Relaxed surfaces of N11Ni34Zn12 (Cmmm)

Miller indices refer to the conventional cell with roughly a = 3.7 Å, b = 85.4 Å, c = 3.7 Å. A slab's termination, or an adsorbate's site, needn't be the most stable one. Unless it was free, the lattice is the bulk crystal's, which may come from another functional.

A (010) slab (N11Ni34Zn12), relaxed in r2SCAN with the first 42 atoms held:
57
Lattice="3.7199 0 0 0 3.7246 0 0 0 54.9101" pbc="T T F"
Ni 0 0 12.473
Zn 1.86 1.862 12.483
N 0 0 14.345
Ni 1.86 0 14.329
Ni 0 1.862 14.341
Ni 0 0 16.203
Zn 1.86 1.862 16.204
N 0 0 18.068
Ni 1.86 0 18.068
Ni 0 1.862 18.067
Ni 0 0 19.929
Zn 1.86 1.862 19.93
N 0 0 21.793
Ni 1.86 0 21.792
Ni 0 1.862 21.793
Ni 0 0 23.655
Zn 1.86 1.862 23.655
N 0 0 25.518
Ni 1.86 0 25.519
Ni 0 1.862 25.518
Ni 0 0 27.38
Zn 1.86 1.862 27.381
N 0 0 29.243
Ni 1.86 0 29.243
Ni 0 1.862 29.243
Ni 0 0 31.105
Zn 1.86 1.862 31.105
N 0 0 32.968
Ni 1.86 0 32.967
Ni 0 1.862 32.968
Ni 0 0 34.83
Zn 1.86 1.862 34.83
N 0 0 36.693
Ni 1.86 0 36.694
Ni 0 1.862 36.693
Ni 0 0 38.556
Zn 1.86 1.862 38.555
N 0 0 40.418
Ni 1.86 0 40.417
Ni 0 1.862 40.419
Ni 0 0 42.283
Zn 1.86 1.862 42.282
Zn 1.86 0 7.023
Ni 0 1.862 7.204
Ni 0 0 8.74
Zn 1.86 1.862 8.834
N 0 0 10.605
Ni 0 1.862 10.566
Ni 1.86 0 10.66
N 0 0 44.141
Ni 1.86 0 44.155
Ni 0 1.862 44.154
Ni 0 0 46.016
Zn 1.86 1.862 46.007
Ni 1.86 0 47.761
Ni 0 1.862 47.763
N 0 0 47.913

A (010) slab (N11Ni34Zn12), relaxed in r2SCAN with the first 42 atoms held:
57
Lattice="3.7199 0 0 0 3.7246 0 0 0 54.8226" pbc="T T F"
Ni 0 0 12.431
Zn 1.86 1.862 12.483
Ni 0 1.862 14.242
N 0 0 14.287
Ni 1.86 0 14.335
Ni 0 0 16.15
Zn 1.86 1.862 16.159
N 0 0 18.021
Ni 1.86 0 18.006
Ni 0 1.862 18.017
Ni 0 0 19.879
Zn 1.86 1.862 19.88
N 0 0 21.744
Ni 1.86 0 21.745
Ni 0 1.862 21.743
Ni 0 0 23.606
Zn 1.86 1.862 23.607
N 0 0 25.469
Ni 1.86 0 25.468
Ni 0 1.862 25.47
Ni 0 0 27.332
Zn 1.86 1.862 27.332
N 0 0 29.194
Ni 1.86 0 29.195
Ni 0 1.862 29.194
Ni 0 0 31.057
Zn 1.86 1.862 31.057
N 0 0 32.919
Ni 1.86 0 32.919
Ni 0 1.862 32.919
Ni 0 0 34.782
Zn 1.86 1.862 34.782
N 0 0 36.644
Ni 1.86 0 36.643
Ni 0 1.862 36.644
Ni 0 0 38.507
Zn 1.86 1.862 38.507
N 0 0 40.369
Ni 1.86 0 40.37
Ni 0 1.862 40.369
Ni 0 0 42.233
Zn 1.86 1.862 42.232
Zn 1.86 0 7.019
Ni 0 1.862 7.06
Ni 1.86 1.862 8.843
Ni 0 0 8.914
N 0 1.862 8.858
Zn 1.86 0 10.677
Ni 0 1.862 10.721
N 0 0 44.091
Ni 1.86 0 44.105
Ni 0 1.862 44.104
Ni 0 0 45.966
Zn 1.86 1.862 45.957
Ni 1.86 0 47.711
Ni 0 1.862 47.711
N 0 0 47.863

A (010) slab (N11Ni34Zn12), relaxed in RPBE with the first 48 atoms held:
57
Lattice="3.7935 0 0 0 3.7995 0 0 0 55.7629" pbc="T T F"
N 0 0 10.707
Ni 0 1.9 10.663
Ni 1.897 0 10.755
Ni 0 0 12.609
Zn 1.897 1.9 12.615
N 0 0 14.517
Ni 1.897 0 14.502
Ni 0 1.9 14.513
Ni 0 0 16.413
Zn 1.897 1.9 16.414
N 0 0 18.316
Ni 1.897 0 18.316
Ni 0 1.9 18.314
Ni 0 0 20.215
Zn 1.897 1.9 20.216
N 0 0 22.117
Ni 1.897 0 22.116
Ni 0 1.9 22.117
Ni 0 0 24.017
Zn 1.897 1.9 24.017
N 0 0 25.917
Ni 1.897 0 25.918
Ni 0 1.9 25.918
Ni 0 0 27.818
Zn 1.897 1.9 27.818
N 0 0 29.718
Ni 1.897 0 29.718
Ni 0 1.9 29.718
Ni 0 0 31.619
Zn 1.897 1.9 31.618
N 0 0 33.519
Ni 1.897 0 33.518
Ni 0 1.9 33.518
Ni 0 0 35.419
Zn 1.897 1.9 35.419
N 0 0 37.319
Ni 1.897 0 37.32
Ni 0 1.9 37.319
Ni 0 0 39.221
Zn 1.897 1.9 39.22
N 0 0 41.12
Ni 1.897 0 41.12
Ni 0 1.9 41.122
Ni 0 0 43.023
Zn 1.897 1.9 43.022
N 0 0 44.919
Ni 1.897 0 44.934
Ni 0 1.9 44.923
Zn 1.897 0 6.997
Ni 0 1.9 7.21
Ni 0 0 8.804
Zn 1.897 1.9 8.879
Ni 0 0 46.83
Zn 1.897 1.9 46.824
Ni 1.897 0 48.612
Ni 0 1.9 48.614
N 0 0 48.772

A (010) slab with CO2H added as an adsorbate (CHN22Ni68O2Zn24), relaxed in RPBE with the first 106 atoms held:
118
Lattice="3.7935 3.7995 0 -3.7935 3.7995 0 0 0 55.7629" pbc="T T F"
N 0 0 5.741
N 0 3.8 5.741
Ni 0 1.9 5.899
Ni -1.897 3.8 5.901
Ni 1.897 3.8 5.901
Ni 0 5.699 5.899
Ni 0 0 7.683
Zn -1.897 1.9 7.689
Zn 1.897 1.9 7.689
Ni 0 3.8 7.683
N 0 0 9.594
Ni 0 1.9 9.59
Ni -1.897 3.8 9.579
N 0 3.8 9.594
Ni 1.897 3.8 9.579
Ni 0 5.699 9.59
Ni 0 0 11.49
Zn -1.897 1.9 11.491
Zn 1.897 1.9 11.491
Ni 0 3.8 11.49
N 0 0 13.393
Ni 0 1.9 13.391
Ni -1.897 3.8 13.393
N 0 3.8 13.393
Ni 1.897 3.8 13.393
Ni 0 5.699 13.391
Ni 0 0 15.292
Zn -1.897 1.9 15.293
Zn 1.897 1.9 15.293
Ni 0 3.8 15.292
N 0 0 17.193
Ni 0 1.9 17.194
Ni -1.897 3.8 17.193
N 0 3.8 17.193
Ni 1.897 3.8 17.193
Ni 0 5.699 17.194
Ni 0 0 19.094
Zn -1.897 1.9 19.094
Zn 1.897 1.9 19.094
Ni 0 3.8 19.094
N 0 0 20.994
Ni 0 1.9 20.995
Ni -1.897 3.8 20.995
N 0 3.8 20.994
Ni 1.897 3.8 20.995
Ni 0 5.699 20.995
Ni 0 0 22.894
Zn -1.897 1.9 22.895
Zn 1.897 1.9 22.895
Ni 0 3.8 22.894
N 0 0 24.795
Ni 0 1.9 24.795
Ni -1.897 3.8 24.795
N 0 3.8 24.795
Ni 1.897 3.8 24.795
Ni 0 5.699 24.795
Ni 0 0 26.695
Zn -1.897 1.9 26.695
Zn 1.897 1.9 26.695
Ni 0 3.8 26.695
N 0 0 28.596
Ni 0 1.9 28.595
Ni -1.897 3.8 28.595
N 0 3.8 28.596
Ni 1.897 3.8 28.595
Ni 0 5.699 28.595
Ni 0 0 30.496
Zn -1.897 1.9 30.496
Zn 1.897 1.9 30.496
Ni 0 3.8 30.496
N 0 0 32.396
Ni 0 1.9 32.396
Ni -1.897 3.8 32.397
N 0 3.8 32.396
Ni 1.897 3.8 32.397
Ni 0 5.699 32.396
Ni 0 0 34.298
Zn -1.897 1.9 34.297
Zn 1.897 1.9 34.297
Ni 0 3.8 34.298
N 0 0 36.197
Ni 0 1.9 36.198
Ni -1.897 3.8 36.197
N 0 3.8 36.197
Ni 1.897 3.8 36.197
Ni 0 5.699 36.198
Ni 0 0 38.1
Zn -1.897 1.9 38.099
Zn 1.897 1.9 38.099
Ni 0 3.8 38.1
N 0 0 39.996
Ni 0 1.9 39.999
Ni -1.897 3.8 40.011
N 0 3.8 39.996
Ni 1.897 3.8 40.011
Ni 0 5.699 39.999
Ni 0 0 41.904
Zn -1.897 1.9 41.898
Zn 1.897 1.9 41.898
Ni 0 3.8 41.904
N 0 0 43.806
Ni 0 1.9 43.85
Ni -1.897 3.8 43.758
N 0 3.8 43.806
Ni 1.897 3.8 43.758
Ni 0 5.699 43.85
Zn 1.864 1.879 45.642
Ni 0.022 0.04 45.703
Zn -1.865 1.914 45.667
Ni -0.007 3.777 45.712
Ni -0.022 5.728 47.216
Ni -0.01 1.851 47.508
Zn 1.889 3.775 47.5
Zn -1.938 3.831 47.582
C -0.43 2.405 49.296
O -1.325 3.278 49.514
H 0.799 1.242 50.182
O 0.134 1.914 50.425

A (010) slab with CO2H added as an adsorbate (CHN22Ni68O2Zn24), relaxed in RPBE with the first 106 atoms held:
118
Lattice="3.7935 3.7995 0 -3.7935 3.7995 0 0 0 55.7629" pbc="T T F"
N 0 0 5.741
N 0 3.8 5.741
Ni 0 1.9 5.899
Ni -1.897 3.8 5.901
Ni 1.897 3.8 5.901
Ni 0 5.699 5.899
Ni 0 0 7.683
Zn -1.897 1.9 7.689
Zn 1.897 1.9 7.689
Ni 0 3.8 7.683
N 0 0 9.594
Ni 0 1.9 9.59
Ni -1.897 3.8 9.579
N 0 3.8 9.594
Ni 1.897 3.8 9.579
Ni 0 5.699 9.59
Ni 0 0 11.49
Zn -1.897 1.9 11.491
Zn 1.897 1.9 11.491
Ni 0 3.8 11.49
N 0 0 13.393
Ni 0 1.9 13.391
Ni -1.897 3.8 13.393
N 0 3.8 13.393
Ni 1.897 3.8 13.393
Ni 0 5.699 13.391
Ni 0 0 15.292
Zn -1.897 1.9 15.293
Zn 1.897 1.9 15.293
Ni 0 3.8 15.292
N 0 0 17.193
Ni 0 1.9 17.194
Ni -1.897 3.8 17.193
N 0 3.8 17.193
Ni 1.897 3.8 17.193
Ni 0 5.699 17.194
Ni 0 0 19.094
Zn -1.897 1.9 19.094
Zn 1.897 1.9 19.094
Ni 0 3.8 19.094
N 0 0 20.994
Ni 0 1.9 20.995
Ni -1.897 3.8 20.995
N 0 3.8 20.994
Ni 1.897 3.8 20.995
Ni 0 5.699 20.995
Ni 0 0 22.894
Zn -1.897 1.9 22.895
Zn 1.897 1.9 22.895
Ni 0 3.8 22.894
N 0 0 24.795
Ni 0 1.9 24.795
Ni -1.897 3.8 24.795
N 0 3.8 24.795
Ni 1.897 3.8 24.795
Ni 0 5.699 24.795
Ni 0 0 26.695
Zn -1.897 1.9 26.695
Zn 1.897 1.9 26.695
Ni 0 3.8 26.695
N 0 0 28.596
Ni 0 1.9 28.595
Ni -1.897 3.8 28.595
N 0 3.8 28.596
Ni 1.897 3.8 28.595
Ni 0 5.699 28.595
Ni 0 0 30.496
Zn -1.897 1.9 30.496
Zn 1.897 1.9 30.496
Ni 0 3.8 30.496
N 0 0 32.396
Ni 0 1.9 32.396
Ni -1.897 3.8 32.397
N 0 3.8 32.396
Ni 1.897 3.8 32.397
Ni 0 5.699 32.396
Ni 0 0 34.298
Zn -1.897 1.9 34.297
Zn 1.897 1.9 34.297
Ni 0 3.8 34.298
N 0 0 36.197
Ni 0 1.9 36.198
Ni -1.897 3.8 36.197
N 0 3.8 36.197
Ni 1.897 3.8 36.197
Ni 0 5.699 36.198
Ni 0 0 38.1
Zn -1.897 1.9 38.099
Zn 1.897 1.9 38.099
Ni 0 3.8 38.1
N 0 0 39.996
Ni 0 1.9 39.999
Ni -1.897 3.8 40.011
N 0 3.8 39.996
Ni 1.897 3.8 40.011
Ni 0 5.699 39.999
Ni 0 0 41.904
Zn -1.897 1.9 41.898
Zn 1.897 1.9 41.898
Ni 0 3.8 41.904
N 0 0 43.806
Ni 0 1.9 43.85
Ni -1.897 3.8 43.758
N 0 3.8 43.806
Ni 1.897 3.8 43.758
Ni 0 5.699 43.85
Zn 1.878 1.9 45.615
Ni -0.019 0.021 45.705
Zn -1.871 1.9 45.665
Ni -0.019 3.779 45.705
Ni -0.02 5.699 47.252
Ni 0.071 1.9 47.489
Zn -1.917 3.815 47.505
Zn 1.876 3.784 47.505
C 0.089 1.9 49.404
O -0.954 1.9 50.052
O 1.309 1.9 50.059
H 1.107 1.9 51.022

A (010) slab with CO2H added as an adsorbate (CHN22Ni68O2Zn24), relaxed in RPBE with the first 106 atoms held:
118
Lattice="3.7935 3.7995 0 -3.7935 3.7995 0 0 0 55.7629" pbc="T T F"
N 0 0 5.741
N 0 3.8 5.741
Ni 0 1.9 5.899
Ni -1.897 3.8 5.901
Ni 1.897 3.8 5.901
Ni 0 5.699 5.899
Ni 0 0 7.683
Zn -1.897 1.9 7.689
Zn 1.897 1.9 7.689
Ni 0 3.8 7.683
N 0 0 9.594
Ni 0 1.9 9.59
Ni -1.897 3.8 9.579
N 0 3.8 9.594
Ni 1.897 3.8 9.579
Ni 0 5.699 9.59
Ni 0 0 11.49
Zn -1.897 1.9 11.491
Zn 1.897 1.9 11.491
Ni 0 3.8 11.49
N 0 0 13.393
Ni 0 1.9 13.391
Ni -1.897 3.8 13.393
N 0 3.8 13.393
Ni 1.897 3.8 13.393
Ni 0 5.699 13.391
Ni 0 0 15.292
Zn -1.897 1.9 15.293
Zn 1.897 1.9 15.293
Ni 0 3.8 15.292
N 0 0 17.193
Ni 0 1.9 17.194
Ni -1.897 3.8 17.193
N 0 3.8 17.193
Ni 1.897 3.8 17.193
Ni 0 5.699 17.194
Ni 0 0 19.094
Zn -1.897 1.9 19.094
Zn 1.897 1.9 19.094
Ni 0 3.8 19.094
N 0 0 20.994
Ni 0 1.9 20.995
Ni -1.897 3.8 20.995
N 0 3.8 20.994
Ni 1.897 3.8 20.995
Ni 0 5.699 20.995
Ni 0 0 22.894
Zn -1.897 1.9 22.895
Zn 1.897 1.9 22.895
Ni 0 3.8 22.894
N 0 0 24.795
Ni 0 1.9 24.795
Ni -1.897 3.8 24.795
N 0 3.8 24.795
Ni 1.897 3.8 24.795
Ni 0 5.699 24.795
Ni 0 0 26.695
Zn -1.897 1.9 26.695
Zn 1.897 1.9 26.695
Ni 0 3.8 26.695
N 0 0 28.596
Ni 0 1.9 28.595
Ni -1.897 3.8 28.595
N 0 3.8 28.596
Ni 1.897 3.8 28.595
Ni 0 5.699 28.595
Ni 0 0 30.496
Zn -1.897 1.9 30.496
Zn 1.897 1.9 30.496
Ni 0 3.8 30.496
N 0 0 32.396
Ni 0 1.9 32.396
Ni -1.897 3.8 32.397
N 0 3.8 32.396
Ni 1.897 3.8 32.397
Ni 0 5.699 32.396
Ni 0 0 34.298
Zn -1.897 1.9 34.297
Zn 1.897 1.9 34.297
Ni 0 3.8 34.298
N 0 0 36.197
Ni 0 1.9 36.198
Ni -1.897 3.8 36.197
N 0 3.8 36.197
Ni 1.897 3.8 36.197
Ni 0 5.699 36.198
Ni 0 0 38.1
Zn -1.897 1.9 38.099
Zn 1.897 1.9 38.099
Ni 0 3.8 38.1
N 0 0 39.996
Ni 0 1.9 39.999
Ni -1.897 3.8 40.011
N 0 3.8 39.996
Ni 1.897 3.8 40.011
Ni 0 5.699 39.999
Ni 0 0 41.904
Zn -1.897 1.9 41.898
Zn 1.897 1.9 41.898
Ni 0 3.8 41.904
N 0 0 43.806
Ni 0 1.9 43.85
Ni -1.897 3.8 43.758
N 0 3.8 43.806
Ni 1.897 3.8 43.758
Ni 0 5.699 43.85
Zn -1.861 1.939 45.65
Ni 0.035 0.043 45.708
Ni -0.011 3.779 45.708
Zn -1.934 5.658 45.673
Ni 0.007 5.712 47.218
Zn 1.904 3.802 47.437
Ni -0.027 1.868 47.46
Zn -1.903 3.791 47.645
O -0.04 2.059 49.426
O -1.669 3.639 49.677
C -0.784 2.834 50.103
H -0.64 2.796 51.203

A (010) slab with CO2H added as an adsorbate (CHN22Ni68O2Zn24), relaxed in RPBE with the first 106 atoms held:
118
Lattice="3.7935 3.7995 0 -3.7935 3.7995 0 0 0 55.7629" pbc="T T F"
N 0 0 5.741
N 0 3.8 5.741
Ni 0 1.9 5.899
Ni -1.897 3.8 5.901
Ni 1.897 3.8 5.901
Ni 0 5.699 5.899
Ni 0 0 7.683
Zn -1.897 1.9 7.689
Zn 1.897 1.9 7.689
Ni 0 3.8 7.683
N 0 0 9.594
Ni 0 1.9 9.59
Ni -1.897 3.8 9.579
N 0 3.8 9.594
Ni 1.897 3.8 9.579
Ni 0 5.699 9.59
Ni 0 0 11.49
Zn -1.897 1.9 11.491
Zn 1.897 1.9 11.491
Ni 0 3.8 11.49
N 0 0 13.393
Ni 0 1.9 13.391
Ni -1.897 3.8 13.393
N 0 3.8 13.393
Ni 1.897 3.8 13.393
Ni 0 5.699 13.391
Ni 0 0 15.292
Zn -1.897 1.9 15.293
Zn 1.897 1.9 15.293
Ni 0 3.8 15.292
N 0 0 17.193
Ni 0 1.9 17.194
Ni -1.897 3.8 17.193
N 0 3.8 17.193
Ni 1.897 3.8 17.193
Ni 0 5.699 17.194
Ni 0 0 19.094
Zn -1.897 1.9 19.094
Zn 1.897 1.9 19.094
Ni 0 3.8 19.094
N 0 0 20.994
Ni 0 1.9 20.995
Ni -1.897 3.8 20.995
N 0 3.8 20.994
Ni 1.897 3.8 20.995
Ni 0 5.699 20.995
Ni 0 0 22.894
Zn -1.897 1.9 22.895
Zn 1.897 1.9 22.895
Ni 0 3.8 22.894
N 0 0 24.795
Ni 0 1.9 24.795
Ni -1.897 3.8 24.795
N 0 3.8 24.795
Ni 1.897 3.8 24.795
Ni 0 5.699 24.795
Ni 0 0 26.695
Zn -1.897 1.9 26.695
Zn 1.897 1.9 26.695
Ni 0 3.8 26.695
N 0 0 28.596
Ni 0 1.9 28.595
Ni -1.897 3.8 28.595
N 0 3.8 28.596
Ni 1.897 3.8 28.595
Ni 0 5.699 28.595
Ni 0 0 30.496
Zn -1.897 1.9 30.496
Zn 1.897 1.9 30.496
Ni 0 3.8 30.496
N 0 0 32.396
Ni 0 1.9 32.396
Ni -1.897 3.8 32.397
N 0 3.8 32.396
Ni 1.897 3.8 32.397
Ni 0 5.699 32.396
Ni 0 0 34.298
Zn -1.897 1.9 34.297
Zn 1.897 1.9 34.297
Ni 0 3.8 34.298
N 0 0 36.197
Ni 0 1.9 36.198
Ni -1.897 3.8 36.197
N 0 3.8 36.197
Ni 1.897 3.8 36.197
Ni 0 5.699 36.198
Ni 0 0 38.1
Zn -1.897 1.9 38.099
Zn 1.897 1.9 38.099
Ni 0 3.8 38.1
N 0 0 39.996
Ni 0 1.9 39.999
Ni -1.897 3.8 40.011
N 0 3.8 39.996
Ni 1.897 3.8 40.011
Ni 0 5.699 39.999
Ni 0 0 41.904
Zn -1.897 1.9 41.898
Zn 1.897 1.9 41.898
Ni 0 3.8 41.904
N 0 0 43.806
Ni 0 1.9 43.85
Ni -1.897 3.8 43.758
N 0 3.8 43.806
Ni 1.897 3.8 43.758
Ni 0 5.699 43.85
Ni 0 0 45.716
Zn -1.897 1.9 45.653
Zn 1.897 1.9 45.653
Ni 0 3.799 45.696
Zn -1.992 3.8 47.441
Zn 1.992 3.799 47.441
Ni 0 1.982 47.483
Ni 0 5.618 47.483
O 0 2.647 49.382
O 0.001 4.952 49.382
C 0 3.8 49.924
H 0 3.8 51.033
